Relaxed surfaces of Ti19N16Ge4 (R-3m)

Miller indices refer to the conventional cell with roughly a = 3.0 Å, c = 160.6 Å. A slab's termination, or an adsorbate's site, needn't be the most stable one. Unless it was free, the lattice is the bulk crystal's, which may come from another functional.

A (0001) slab with Ge2 beyond the crystal's formula (Ge6N16Ti19), relaxed in r2SCAN:
41
Lattice="2.9985 0 0 -1.4992 2.5968 0 0 0 70.665" pbc="T T F"
Ge 0 0 7.207
Ge 0 0 9.722
Ti 1.499 0.866 11.789
N 0 1.731 12.945
Ti 0 0 14.169
N 1.499 0.866 15.398
Ti 0 1.731 16.629
N 0 0 17.855
Ti 1.499 0.866 19.081
N 0 1.731 20.301
Ti 0 0 21.461
Ge 1.499 0.866 23.54
Ti 0 0 25.626
N 0 1.731 26.777
Ti 1.499 0.866 27.988
N 0 0 29.222
Ti 0 1.731 30.46
N 1.499 0.866 31.671
Ti 0 0 32.885
N 0 1.731 34.11
Ti 1.499 0.866 35.332
N 0 0 36.555
Ti 0 1.731 37.78
N 1.499 0.866 38.994
Ti 0 0 40.205
N 0 1.731 41.443
Ti 1.499 0.866 42.676
N 0 0 43.888
Ti 0 1.731 45.039
Ge 1.499 0.866 47.125
Ti 0 1.731 49.204
N 0 0 50.364
Ti 1.499 0.866 51.584
N 0 1.731 52.81
Ti 0 0 54.036
N 1.499 0.866 55.267
Ti 0 1.731 56.495
N 0 0 57.72
Ti 1.499 0.866 58.876
Ge 0 1.731 60.943
Ge 0 1.731 63.458

A (0001) slab with Ge2N8Ti9 beyond the crystal's formula (Ge6N24Ti28), relaxed in r2SCAN:
58
Lattice="2.9985 0 0 -1.4992 2.5968 0 0 0 91.8178" pbc="T T F"
Ge 0 0 7.191
Ti 0 1.731 9.453
N 1.499 0.866 10.579
Ti 0 0 11.801
N 0 1.731 13.038
Ti 1.499 0.866 14.28
N 0 0 15.481
Ti 0 1.731 16.695
N 1.499 0.866 17.929
Ti 0 0 19.147
N 0 1.731 20.368
Ti 1.499 0.866 21.595
N 0 0 22.809
Ti 0 1.731 24.02
N 1.499 0.866 25.256
Ti 0 0 26.491
N 0 1.731 27.702
Ti 1.499 0.866 28.854
Ge 0 0 30.938
Ti 1.499 0.866 33.018
N 0 1.731 34.177
Ti 0 0 35.393
N 1.499 0.866 36.621
Ti 0 1.731 37.853
N 0 0 39.077
Ti 1.499 0.866 40.302
N 0 1.731 41.522
Ti 0 0 42.692
Ge 1.499 0.866 44.693
Ge 1.499 0.866 47.124
Ti 0 1.731 49.126
N 0 0 50.296
Ti 1.499 0.866 51.516
N 0 1.731 52.741
Ti 0 0 53.965
N 1.499 0.866 55.197
Ti 0 1.731 56.424
N 0 0 57.641
Ti 1.499 0.866 58.8
Ge 0 1.731 60.88
Ti 1.499 0.866 62.964
N 0 0 64.115
Ti 0 1.731 65.327
N 1.499 0.866 66.562
Ti 0 0 67.798
N 0 1.731 69.009
Ti 1.499 0.866 70.223
N 0 0 71.45
Ti 0 1.731 72.671
N 1.499 0.866 73.889
Ti 0 0 75.123
N 0 1.731 76.337
Ti 1.499 0.866 77.538
N 0 0 78.78
Ti 0 1.731 80.016
N 1.499 0.866 81.239
Ti 0 0 82.365
Ge 0 1.731 84.627
